Relaxed structures: In0.3125Ga0.6875As0.8125Sb0.1875/Al0.5625Ga0.4375As0.375Sb0.625 on InP(001)

Each layer is strained to the substrate's lattice, and an alloy is one quasirandom cell.

A superlattice of the two layers (Al15As27Ga24In9Sb21), relaxed in r2SCAN:
96
Lattice="8.3226 0 0 0 8.3226 0 0 0 35.685" pbc="T T T"
In 0.046 4.227 0.864
In 4.1 4.184 0.858
In 0.004 8.258 0.897
Ga 4.117 8.273 0.892
As 6.132 8.185 2.309
As 6.236 4.295 2.351
As 2.15 8.28 2.398
As 2.069 4.189 2.488
Ga 2.018 2.055 3.722
In 6.3 2.069 3.705
Ga 6.209 6.248 3.83
Ga 2.094 6.254 3.857
As 0.097 2.065 5.208
As 8.311 6.255 5.185
Sb 4.064 2.081 5.279
As 4.158 6.24 5.264
Ga 0.03 4.158 6.556
Ga 0.027 8.322 6.561
Ga 4.131 4.244 6.706
Ga 4.132 8.239 6.703
As 6.286 0.072 7.922
As 6.278 4.085 7.936
As 2.039 4.186 8.037
As 2.029 8.297 8.023
Ga 2.008 2.072 9.386
Ga 6.312 2.068 9.359
Ga 1.99 6.25 9.394
In 6.314 6.249 9.408
As 8.314 2.086 10.792
Sb 4.17 2.006 10.902
As 0.103 6.237 10.876
Sb 4.049 6.309 10.973
In 0.035 0.003 12.391
In 0.031 4.161 12.409
Ga 4.116 0.007 12.589
In 4.139 4.143 12.637
As 6.198 8.222 13.893
As 2.111 0.017 14.016
As 6.314 4.273 14.041
As 2.011 4.154 14.117
In 6.345 2.038 15.388
Ga 2.002 2.064 15.404
Ga 2.068 6.267 15.419
Ga 6.257 6.296 15.432
As 0.017 6.294 16.823
As 4.15 6.272 16.796
As 0.115 2.042 16.941
Sb 4.079 2.072 16.933
Al 0.038 4.197 18.163
Ga 4.148 4.303 18.263
Al 4.059 8.188 18.344
Al 0.107 8.295 18.294
Sb 2.077 4.212 19.818
Sb 6.269 4.189 19.762
As 2.076 8.268 19.779
Sb 6.252 8.299 19.793
Al 2.107 1.949 21.21
Al 6.223 2.091 21.342
Ga 2.075 6.357 21.314
Al 6.253 6.235 21.39
Sb 0.048 2.043 22.831
Sb 4.12 2.051 22.91
Sb 0.037 6.283 22.908
Sb 4.128 6.27 22.929
Ga 0.113 4.146 24.361
Al 0.01 0.023 24.502
Ga 4.159 0.004 24.543
Ga 4.04 4.158 24.456
As 2.053 0.007 25.878
As 6.283 0.007 25.877
As 2.03 4.157 25.871
Sb 6.281 4.158 25.859
Ga 2.001 2.083 27.238
Ga 1.999 6.243 27.234
Al 6.364 1.971 27.332
Al 6.365 6.355 27.327
Sb 4.137 2.048 28.733
Sb 4.139 6.278 28.741
As 0.049 2.053 28.75
As 0.048 6.274 28.753
Al 0.012 4.16 30.081
Al 0.112 0.006 30.168
Ga 4.16 4.157 30.226
Al 4.016 0.009 30.355
As 2.018 0.018 31.743
Sb 6.269 0.015 31.699
Sb 2.064 4.146 31.739
Sb 6.265 4.147 31.733
Ga 2.075 6.342 33.172
Al 2.066 1.964 33.25
Al 6.23 2.06 33.335
Al 6.21 6.262 33.278
Sb 0.025 6.261 34.73
Sb 4.097 6.335 34.823
Sb 4.125 1.965 34.904
Sb 0.012 2.065 34.86
